Relaxed crystal structures

VSCl2 (Imm2), relaxed in r2SCAN+U+rVV10:
{"group": "Imm2", "cell": {"a": 3.342, "b": 10.555, "c": 5.232}, "sites": [["V", "2a", 0, 0, 0.068], ["S", "2a", 0, 0, 0.4583], ["Cl", "4d", 0.5, 0.1524, 0.9705]]}

VCl4 (I222), relaxed in r2SCAN+U+rVV10:
{"group": "I222", "cell": {"a": 5.234, "b": 5.344, "c": 10.009}, "sites": [["V", "2a", 0, 0, 0], ["Cl", "8k", 0.2311, 0.2388, 0.1216]]}

V2OCl6 (C2/m), relaxed in r2SCAN+U+rVV10:
{"group": "C2/m", "cell": {"a": 12.301, "b": 3.484, "c": 8.961, "beta": 97.36}, "sites": [["O", "2a", 0, 0, 0], ["V", "4i", 0.0582, 0, 0.1925], ["Cl", "4i", 0.1306, 0, 0.4298], ["Cl", "4i", 0.6802, 0, 0.1366], ["Cl", "4i", 0.434, 0, 0.2397]]}

SnVCl8 (P2/m), relaxed in r2SCAN+U+rVV10:
{"group": "P2/m", "cell": {"a": 5.925, "b": 7.212, "c": 5.787, "beta": 93.94}, "sites": [["V", "1a", 0, 0, 0], ["Sn", "1b", 0, 0.5, 0], ["Cl", "2m", 0.2872, 0, 0.2576], ["Cl", "2n", 0.3075, 0.5, 0.2771], ["Cl", "4o", 0.8204, 0.2384, 0.2136]]}

V2BrCl7 (Pm), relaxed in r2SCAN+U+rVV10:
{"group": "Pm", "cell": {"a": 11.94, "b": 3.504, "c": 5.698, "beta": 93.17}, "sites": [["V", "1a", 0, 0, 0], ["Br", "1a", 0.1598, 0, 0.2634], ["Cl", "1a", 0.8529, 0, 0.7512], ["Cl", "1b", 0.9192, 0.5, 0.2204], ["Cl", "1b", 0.0825, 0.5, 0.7819], ["V", "1a", 0.5094, 0, 0.013], ["Cl", "1a", 0.6574, 0, 0.2586], ["Cl", "1a", 0.36, 0, 0.7698], ["Cl", "1b", 0.4288, 0.5, 0.235], ["Cl", "1b", 0.59, 0.5, 0.7919]]}

VCl4 (P2/c), relaxed in r2SCAN+U+rVV10:
{"group": "P2/c", "cell": {"a": 6.158, "b": 6.859, "c": 5.955, "beta": 110.09}, "sites": [["V", "2e", 0, 0.1521, 0.25], ["Cl", "4g", 0.2175, 0.122, 0.9938], ["Cl", "4g", 0.2527, 0.3497, 0.4794]]}
